Relaxed point defects in Hf3C2 (Fddd)

Each is one defect in a periodic cell, named by the atoms that it adds and removes. Nearby atoms may have rearranged, and its site needn't be the most stable one. Unless it was free, the lattice is the bulk crystal's, which may come from another functional.

O in place of one C atom (C23Hf36O), relaxed in r2SCAN:
60
Lattice="0 -9.309 0 -9.7932 4.6545 0 0 -4.6545 -9.8221" pbc="T T T"
C -8.973 -8.143 -8.991
C -2.434 -8.143 -9.001
C -5.718 -3.489 -9.002
Hf -5.669 -10.552 -8.944
Hf -2.483 -10.389 -8.943
Hf -8.939 -5.9 -8.94
Hf -2.403 -5.897 -8.945
Hf -5.75 -5.735 -8.945
Hf -9.007 -1.077 -8.94
C -4.077 -10.47 -7.365
C -0.813 -10.471 -7.364
Hf -7.401 -8.142 -7.356
Hf -4.012 -8.142 -7.373
Hf -0.869 -8.142 -7.359
C -7.341 -5.814 -7.366
C -4.076 -5.816 -7.367
C -0.812 -5.817 -7.366
Hf -7.283 -3.489 -7.36
Hf -4.141 -3.489 -7.373
Hf -0.752 -3.49 -7.356
C -7.34 -1.161 -7.364
Hf -2.405 -10.389 -5.786
Hf -9.006 -5.897 -5.785
Hf -2.484 -5.899 -5.787
Hf -5.669 -5.733 -5.788
Hf -5.748 -1.243 -5.786
Hf -8.94 -1.08 -5.785
C -2.447 -8.145 -5.737
C -5.706 -3.487 -5.738
C -8.973 1.166 -5.716
C -0.803 -10.482 -4.071
C -4.076 -5.816 -4.083
C -7.349 -1.149 -4.071
Hf -7.362 1.078 -4.05
Hf -0.853 -8.234 -4.036
Hf -4.042 -8.058 -4.035
Hf -4.11 -3.574 -4.035
Hf -7.299 -3.397 -4.035
Hf -0.79 -3.401 -4.05
C -2.445 -8.146 -2.453
Hf -9.028 -5.775 -2.458
Hf -5.653 -5.81 -2.455
Hf -2.499 -5.822 -2.456
C -8.973 -3.488 -2.456
C -5.707 -3.485 -2.453
C -2.424 -3.492 -2.453
Hf -8.918 -1.202 -2.457
Hf -5.764 -1.16 -2.454
Hf -2.388 -1.163 -2.454
O -8.972 1.167 -2.478
C -5.73 1.171 -2.454
Hf -0.777 -8.235 -0.871
Hf -4.038 -3.574 -0.877
Hf -7.376 -3.397 -0.871
Hf -0.871 -3.406 -0.851
Hf -7.282 1.082 -0.851
Hf -4.114 1.251 -0.878
C -4.076 -5.816 -0.827
C -0.799 -1.178 -0.836
C -7.354 -1.144 -0.836
